Relaxed point defects in BiSb3Te6 (R-3m)

Each is one defect in a periodic cell, named by the atoms that it adds and removes. Nearby atoms may have rearranged, and its site needn't be the most stable one. Unless it was free, the lattice is the bulk crystal's, which may come from another functional.

One interstitial I atom (Bi6ISb18Te36, charge -1), relaxed in r2SCAN+rVV10:
61
Lattice="-4.3141 -2.4908 -10.3688 8.6282 4.9815 -10.3688 0 -14.9446 0" pbc="T T T"
Bi 4.27 -7.447 -18.772
Sb 4.337 -0.083 -18.603
Te 4.271 -10.009 -17.085
Te 2.17 1.211 -16.982
Te 2.02 -6.589 -16.888
Te 4.831 -2.364 -16.763
Sb 1.985 -3.74 -16.289
Te 6.511 -8.47 -14.386
Te 0.011 -12.412 -14.218
Te 4.277 -12.439 -14.235
Te 2.14 -1.266 -14.155
Te 2.09 -8.848 -14.128
Te -0.132 -5.041 -14.091
Te 4.307 -4.936 -14.079
Te 6.544 -1.205 -14.128
Sb 6.471 -11.065 -12.719
Sb -0.038 -7.536 -12.471
Sb 4.427 0.109 -12.475
Bi -0.023 -14.878 -12.45
Sb 2.104 -11.245 -12.427
Sb -2.219 -11.148 -12.407
Bi 4.311 -7.516 -12.443
Sb -2.23 -3.676 -12.417
Sb 6.503 -3.651 -12.373
Sb 2.242 -3.667 -12.278
Te 6.486 1.643 -10.91
Te 0.008 -9.992 -10.457
Te 4.213 -2.505 -10.527
Te -2.216 -13.678 -10.424
Te 4.321 -10.06 -10.414
Te 8.53 -9.983 -10.442
Te 2.129 -6.26 -10.427
Te -2.159 -6.212 -10.384
Te 6.369 -6.206 -10.361
Te -0.077 -2.487 -10.424
Te 2.154 1.18 -10.392
I 6.356 -0.536 -8.645
Sb -2.286 -16.194 -8.498
Sb -0.043 -12.45 -8.479
Sb 2.179 -8.769 -8.497
Sb 6.418 -8.779 -8.447
Sb -2.109 -8.708 -8.413
Bi -0.025 -5.012 -8.425
Sb 4.213 -5.025 -8.44
Sb 2.024 -1.293 -8.383
Bi 4.271 2.327 -8.276
Te -0.14 -14.943 -6.787
Te 4.268 -7.516 -6.751
Te 2.114 -11.198 -6.721
Te -2.108 -11.142 -6.694
Te 0.082 -7.577 -6.731
Te 2.138 -3.75 -6.661
Te -2.237 -3.678 -6.698
Te 3.633 0.054 -6.257
Te 2.229 -6.291 -3.86
Te -0.001 -2.34 -3.942
Te 1.933 -13.623 -3.673
Te -0.027 -9.91 -3.729
Bi 0.056 -4.858 -2.098
Sb -0.108 -12.402 -2.017
Te 0.085 -7.452 -0.174

One interstitial I atom (Bi6ISb18Te36, charge +1), relaxed in r2SCAN+rVV10:
61
Lattice="-4.3141 -2.4908 -10.3688 8.6282 4.9815 -10.3688 0 -14.9446 0" pbc="T T T"
Sb 4.353 0.194 -18.81
Bi 4.354 -7.581 -18.716
Te 4.352 -2.201 -17.179
Te 4.415 -10.107 -17.042
Te 2.21 1.277 -17.003
Te 1.58 -7.604 -16.74
I 2.859 -5.072 -16.723
Te 6.513 -8.64 -14.19
Te 0.012 -12.399 -14.073
Te 4.266 -12.444 -14.078
Te -0.013 -5.059 -14.084
Te 2.208 -1.309 -14.128
Te 6.407 -1.284 -14.111
Te 2.107 -8.934 -13.855
Te 4.465 -4.871 -13.825
Sb 6.535 -11.083 -12.553
Sb -2.173 -11.192 -12.471
Sb 4.341 0.027 -12.452
Sb -0.058 -7.505 -12.368
Sb -2.119 -3.711 -12.406
Bi 0.036 -0.04 -12.428
Bi 4.339 -7.482 -12.28
Sb 2.156 -3.75 -12.339
Sb 2.16 -11.304 -12.201
Sb 6.546 -3.667 -12.194
Te 2.009 -6.317 -10.468
Te 6.469 1.435 -10.49
Te -2.194 -6.182 -10.406
Te 6.49 -6.214 -10.373
Te -0.005 -2.523 -10.396
Te -2.186 -13.665 -10.318
Te -0.044 -10.03 -10.319
Te 4.311 -9.986 -10.332
Te -4.255 -9.878 -10.318
Te 4.314 -2.477 -10.331
Te 2.134 1.145 -10.293
Sb 6.479 -0.867 -8.709
Sb 4.075 -5.052 -8.556
Sb 1.993 -8.83 -8.471
Sb 6.474 -8.778 -8.401
Sb -2.17 -8.663 -8.356
Sb -2.122 -1.26 -8.379
Sb -0.005 -12.483 -8.294
Bi 4.238 -12.443 -8.288
Bi -0.057 -4.982 -8.313
Sb 2.135 -1.252 -8.321
Te 4.284 -7.604 -6.758
Te 4.316 -0.049 -6.675
Te -2.065 -11.176 -6.637
Te 2.083 -11.17 -6.57
Te -0.01 -7.538 -6.616
Te 2.173 -3.754 -6.639
Te -2.208 -3.672 -6.6
Te -0.009 -0.026 -6.618
Te 2.126 -13.703 -3.801
Te 2.174 -6.299 -3.832
Te 0.015 -2.405 -3.825
Te -0.039 -9.913 -3.7
Sb 0.032 -12.42 -2.061
Bi 0.016 -4.95 -2.085
Te 0.024 -14.863 -0.116

One interstitial I atom (Bi6ISb18Te36, charge +3), relaxed in r2SCAN+rVV10:
61
Lattice="-4.3141 -2.4908 -10.3688 8.6282 4.9815 -10.3688 0 -14.9446 0" pbc="T T T"
Bi 4.526 -7.458 -18.844
Sb 4.298 0.178 -18.673
Te 4.346 -9.988 -17.102
I 2.592 -5.52 -17.064
Te 4.313 -2.276 -17.113
Te 2.172 -13.617 -16.961
Te 1.314 -8.067 -16.142
Te 6.563 -8.642 -14.218
Te 2.24 -1.289 -14.176
Te 6.451 -1.252 -14.167
Te 0.012 -12.408 -14.094
Te 4.282 -12.438 -14.078
Te 4.427 -4.818 -14.058
Te 0.039 -5.058 -14
Te 2.077 -8.87 -13.644
Sb 6.541 -11.057 -12.508
Bi 0.062 -0.062 -12.479
Sb 4.372 0.025 -12.49
Sb -2.178 -11.221 -12.421
Bi 4.525 -7.345 -12.358
Sb -2.112 -3.664 -12.411
Sb 2.184 -3.685 -12.37
Sb 6.53 -3.663 -12.348
Sb 2.168 -11.505 -12.186
Sb -0.191 -7.446 -12.225
Te 6.467 1.467 -10.453
Te -2.124 -13.712 -10.38
Te -4.265 -9.854 -10.409
Te 4.298 -9.927 -10.412
Te 6.527 -6.18 -10.394
Te 0.019 -2.497 -10.404
Te 2.173 1.13 -10.353
Te -0.074 -10.038 -10.314
Te 2.161 -6.208 -10.322
Te -2.233 -6.135 -10.327
Te 4.34 -2.47 -10.337
Sb 6.49 -0.841 -8.662
Sb 4.126 -5.001 -8.608
Sb 1.893 -8.835 -8.499
Sb 6.49 -8.766 -8.468
Sb -2.206 -8.646 -8.368
Sb 0.01 -12.511 -8.282
Bi 4.263 -12.386 -8.316
Bi -0.075 -4.946 -8.293
Sb -2.157 -1.254 -8.332
Sb 2.152 -1.31 -8.293
Te 4.182 -7.749 -6.834
Te 2.223 -3.724 -6.654
Te 4.344 -0.017 -6.692
Te -2.048 -11.169 -6.629
Te 2.059 -11.172 -6.611
Te -0.041 -7.513 -6.629
Te 0.003 -0.023 -6.614
Te -2.212 -3.648 -6.543
Te 0.042 -2.377 -3.82
Te 2.15 1.235 -3.842
Te 0.013 -9.907 -3.729
Te 2.202 -6.247 -3.703
Sb 0.088 -12.444 -2.074
Bi -0.022 -4.893 -2.073
Te 0.04 -14.878 -0.109

One interstitial I atom (Bi6ISb18Te36, atomic moments summing to 0.6 μB), relaxed in r2SCAN+rVV10:
61
Lattice="-4.3141 -2.4908 -10.3688 8.6282 4.9815 -10.3688 0 -14.9446 0" pbc="T T T"
Bi 4.254 -7.407 -18.796
Sb 4.373 0.074 -18.663
Te 4.265 -9.96 -17.091
Te 2.191 1.248 -17.015
Te 1.942 -6.66 -16.871
Te 4.853 -2.203 -16.731
Sb 1.749 -3.887 -16.125
Te 6.508 -8.519 -14.363
Te 0.053 -12.428 -14.264
Te 6.483 -1.222 -14.263
Te 4.275 -12.449 -14.194
Te 2.086 -8.864 -14.11
Te 4.275 -4.932 -14.088
Te 2.142 -1.272 -14.125
Te -0.139 -5.044 -14.005
Sb 6.453 -11.131 -12.613
Bi -0.031 -14.873 -12.474
Sb -2.206 -11.17 -12.461
Bi 4.323 -7.503 -12.479
Sb 4.386 0.089 -12.462
Sb 2.108 -11.266 -12.435
Sb -0.024 -7.578 -12.415
Sb 6.519 -3.671 -12.42
Sb -2.278 -3.647 -12.387
Sb 2.253 -3.654 -12.215
Te 6.495 1.535 -10.825
Te -2.229 -13.65 -10.427
Te 4.317 -10.057 -10.405
Te -0.028 -10.003 -10.44
Te 8.531 -9.95 -10.435
Te 2.107 -6.274 -10.432
Te -2.189 -6.211 -10.441
Te 6.368 -6.179 -10.39
Te -0.09 -2.475 -10.42
Te 4.274 -2.473 -10.445
Te 2.151 1.175 -10.409
Sb -2.27 -16.131 -8.477
Sb -0.057 -12.46 -8.46
Sb 2.173 -8.792 -8.488
Sb 4.186 -5.026 -8.462
I 6.685 -0.712 -8.465
Sb -2.079 -8.682 -8.373
Sb 6.406 -8.743 -8.436
Bi -0.033 -4.991 -8.446
Sb 2.019 -1.312 -8.444
Bi 4.31 2.376 -8.364
Te -0.13 -14.937 -6.78
Te 4.246 -7.529 -6.761
Te 2.13 -11.22 -6.732
Te -2.128 -11.13 -6.687
Te 0.083 -7.569 -6.718
Te 2.126 -3.739 -6.682
Te -2.21 -3.598 -6.693
Te 3.653 0.052 -6.352
Te 2.245 -6.28 -3.882
Te -0.003 -2.33 -3.915
Te -0.038 -9.919 -3.769
Te 1.939 -13.622 -3.698
Bi 0.074 -4.883 -2.162
Sb -0.117 -12.391 -2.06
Te 0.12 -7.472 -0.28

One interstitial I atom (Bi6ISb18Te36, charge +2, atomic moments summing to 0.6 μB), relaxed in r2SCAN+rVV10:
61
Lattice="-4.3141 -2.4908 -10.3688 8.6282 4.9815 -10.3688 0 -14.9446 0" pbc="T T T"
Sb 4.341 0.187 -18.768
Bi 4.412 -7.551 -18.746
Te 4.347 -2.227 -17.165
Te 4.401 -10.082 -17.052
Te 2.206 -13.658 -16.991
I 2.828 -5.172 -16.766
Te 1.484 -7.683 -16.64
Te 6.527 -8.634 -14.191
Te 0.008 -12.402 -14.084
Te 4.274 -12.449 -14.076
Te 0.014 -5.053 -14.053
Te 2.211 -1.299 -14.133
Te 6.413 -1.289 -14.107
Te 2.104 -8.91 -13.862
Te 4.475 -4.84 -13.876
Sb -2.178 -11.202 -12.46
Sb 6.54 -11.073 -12.549
Sb -2.122 -3.699 -12.401
Bi 0.042 -0.047 -12.446
Sb 4.343 0.022 -12.443
Sb -0.077 -7.5 -12.348
Bi 4.377 -7.452 -12.305
Sb 2.161 -3.723 -12.349
Sb 2.167 -11.348 -12.223
Sb 6.547 -3.673 -12.205
Te 6.471 1.442 -10.476
Te 4.306 -9.972 -10.359
Te 2.027 -6.302 -10.438
Te -2.195 -6.183 -10.398
Te 6.483 -6.212 -10.365
Te -0.005 -2.51 -10.403
Te -2.181 -13.672 -10.308
Te -0.052 -10.03 -10.33
Te -4.243 -9.873 -10.339
Te 4.33 -2.485 -10.312
Te 2.153 1.154 -10.327
Sb 6.482 -0.858 -8.706
Sb 1.969 -8.836 -8.499
Sb 4.055 -5.07 -8.547
Sb 6.477 -8.775 -8.416
Sb -2.169 -8.66 -8.363
Sb 0.009 -12.48 -8.289
Bi 4.251 -12.424 -8.296
Bi -0.081 -4.975 -8.309
Sb -2.13 -1.26 -8.35
Sb 2.133 -1.264 -8.313
Te 4.239 -7.643 -6.777
Te 2.167 -3.745 -6.652
Te 4.325 -0.041 -6.689
Te -2.049 -11.177 -6.636
Te 2.086 -11.162 -6.575
Te -0.011 -7.529 -6.624
Te -2.209 -3.673 -6.571
Te -0.003 -0.014 -6.615
Te 2.126 -13.704 -3.809
Te 2.179 -6.288 -3.8
Te 0.021 -2.408 -3.827
Te -0.026 -9.91 -3.7
Sb 0.041 -12.434 -2.06
Bi 0.005 -4.943 -2.086
Te 0.025 -14.864 -0.109
